Relaxed surfaces of NbGe (Pnma)

Miller indices refer to the conventional cell with roughly a = 6.8 Å, b = 3.7 Å, c = 5.2 Å. A slab's termination, or an adsorbate's site, needn't be the most stable one. Unless it was free, the lattice is the bulk crystal's, which may come from another functional.

A (110) slab (16 Ge and 16 Nb atoms), relaxed in r2SCAN:
32
Lattice="5.0766 0 0 0 7.6594 0 0 0 28.1785" pbc="T T F"
Ge 3.257 7.244 7.464
Ge 1.973 5.204 8.244
Nb 0.678 7.513 8.221
Ge 4.349 2.198 8.744
Nb 4.561 4.903 8.738
Nb 1.951 3.012 9.772
Nb 3.163 0.109 10.18
Ge 0.681 0.876 10.544
Ge 3.136 5.218 10.8
Nb 0.601 5.914 11.131
Nb 4.331 2.982 11.651
Ge 1.679 3.736 12.308
Ge 4.328 0.454 12.601
Nb 1.855 1.167 12.921
Nb 3.28 5.765 13.364
Ge 0.818 6.405 13.901
Ge 3.356 3.143 14.277
Nb 0.742 3.784 14.814
Nb 4.394 0.722 15.257
Ge 1.789 1.435 15.578
Ge 4.217 5.813 15.87
Nb 1.793 6.566 16.527
Nb 3.139 3.634 17.047
Ge 0.597 4.33 17.378
Ge 3.219 1.013 17.635
Nb 0.625 1.78 17.998
Nb 4.489 6.536 18.406
Nb 2.023 4.645 19.44
Ge 1.811 7.35 19.435
Ge 4.511 4.345 19.935
Nb 3.216 2.035 19.958
Ge 0.719 2.304 20.714
